Relaxed surfaces of BeRu3 (P63/mmc)

Miller indices refer to the conventional cell with roughly a = 5.2 Å, c = 4.1 Å. A slab's termination, or an adsorbate's site, needn't be the most stable one. Unless it was free, the lattice is the bulk crystal's, which may come from another functional.

A (0001) slab with H added as an adsorbate (Be18HRu54), relaxed in RPBE with the first 36 atoms held:
73
Lattice="0 9.2172 0 -7.9823 4.6086 0 0 0 24.9618" pbc="T T F"
Be -2.661 1.536 5.994
Ru 0 1.555 6.018
Ru -6.635 3.831 6.018
Ru -4.008 3.831 6.018
Ru -1.314 3.831 6.018
Be -5.322 6.145 5.994
Be 0 6.145 5.994
Ru -2.661 6.164 6.018
Ru -6.668 8.44 6.018
Ru -3.975 8.44 6.018
Ru -1.347 8.44 6.018
Ru -5.322 10.772 6.018
Be -5.322 3.072 7.996
Be 0 3.072 7.996
Be -2.661 7.681 7.996
Ru -1.38 0.797 8.067
Ru -2.661 3.015 8.067
Ru -6.602 5.405 8.067
Ru -4.041 5.405 8.067
Ru -1.281 5.405 8.067
Ru -5.322 7.624 8.067
Ru 0 7.624 8.067
Ru -6.702 10.014 8.067
Ru -3.942 10.014 8.067
Be -2.661 1.536 10.171
Ru 0 1.603 10.173
Ru -6.594 3.807 10.173
Ru -4.049 3.807 10.173
Ru -1.272 3.807 10.173
Be -5.322 6.145 10.171
Be 0 6.145 10.171
Ru -2.661 6.212 10.173
Ru -6.71 8.416 10.173
Ru -3.933 8.416 10.173
Ru -1.389 8.416 10.173
Ru -5.322 10.821 10.173
Ru -1.389 0.802 12.299
Ru -2.668 3.005 12.284
Be -5.332 3.078 12.29
Be 0 3.061 12.29
Ru -6.593 5.411 12.299
Ru -4.046 5.417 12.284
Ru -1.268 5.404 12.284
Ru -5.314 7.613 12.284
Ru 0 7.613 12.299
Be -2.651 7.687 12.29
Ru -6.714 10.013 12.284
Ru -3.936 10.026 12.284
Ru 0 1.591 14.41
Ru -6.605 3.813 14.41
Ru -4.05 3.821 14.39
Ru -1.284 3.799 14.39
Ru -2.648 6.206 14.39
Ru -6.698 8.408 14.39
Ru -3.932 8.43 14.39
Ru -1.378 8.422 14.41
Ru -5.334 10.814 14.39
Be -2.672 1.542 14.454
Be 0 6.132 14.454
Be -5.311 6.151 14.454
Ru -2.682 3.06 16.436
Ru -3.991 5.401 16.436
Ru -1.309 5.365 16.436
Ru -5.301 7.669 16.436
Ru -6.673 9.973 16.436
Ru -3.991 10.009 16.436
Ru -1.383 0.799 16.456
Be -5.319 3.071 16.462
Be 0 3.076 16.462
Ru -6.599 5.407 16.456
Ru 0 7.62 16.456
Be -2.664 7.679 16.462
H 0 0 17.469

A (0001) slab with H added as an adsorbate (Be18HRu54), relaxed in RPBE with the first 36 atoms held:
73
Lattice="0 9.2172 0 -7.9823 4.6086 0 0 0 24.9618" pbc="T T F"
Be -2.661 1.536 5.994
Ru 0 1.555 6.018
Ru -6.635 3.831 6.018
Ru -4.008 3.831 6.018
Ru -1.314 3.831 6.018
Be -5.322 6.145 5.994
Be 0 6.145 5.994
Ru -2.661 6.164 6.018
Ru -6.668 8.44 6.018
Ru -3.975 8.44 6.018
Ru -1.347 8.44 6.018
Ru -5.322 10.772 6.018
Be -5.322 3.072 7.996
Be 0 3.072 7.996
Be -2.661 7.681 7.996
Ru -1.38 0.797 8.067
Ru -2.661 3.015 8.067
Ru -6.602 5.405 8.067
Ru -4.041 5.405 8.067
Ru -1.281 5.405 8.067
Ru -5.322 7.624 8.067
Ru 0 7.624 8.067
Ru -6.702 10.014 8.067
Ru -3.942 10.014 8.067
Be -2.661 1.536 10.171
Ru 0 1.603 10.173
Ru -6.594 3.807 10.173
Ru -4.049 3.807 10.173
Ru -1.272 3.807 10.173
Be -5.322 6.145 10.171
Be 0 6.145 10.171
Ru -2.661 6.212 10.173
Ru -6.71 8.416 10.173
Ru -3.933 8.416 10.173
Ru -1.389 8.416 10.173
Ru -5.322 10.821 10.173
Ru -1.392 0.803 12.293
Ru -2.661 3.002 12.293
Be -5.321 3.072 12.284
Be -0.001 3.072 12.284
Ru -6.595 5.411 12.284
Ru -4.05 5.409 12.284
Ru -1.272 5.409 12.284
Ru -5.32 7.614 12.284
Ru -0.001 7.614 12.284
Be -2.661 7.682 12.284
Ru -6.709 10.02 12.284
Ru -3.93 10.021 12.293
Ru -6.595 3.808 14.388
Ru -4.042 3.82 14.389
Ru -1.28 3.82 14.389
Ru -7.975 6.199 14.389
Ru -2.661 6.21 14.388
Ru -6.709 8.416 14.388
Ru -3.948 8.416 14.389
Ru -1.373 8.416 14.389
Ru -5.329 10.807 14.389
Be -2.661 1.536 14.522
Be -5.322 6.145 14.451
Be 0 6.145 14.451
Ru -6.63 5.389 16.432
Ru -4.013 5.39 16.432
Ru -1.308 5.39 16.432
Ru -5.322 7.655 16.432
Ru 0 7.655 16.432
Ru -6.674 9.998 16.432
Ru -1.293 0.747 16.477
Be -5.311 3.067 16.465
Ru -2.661 3.115 16.477
Be -0.01 3.067 16.465
Be -2.661 7.693 16.465
Ru -4.028 9.964 16.477
H -2.661 1.536 17.498
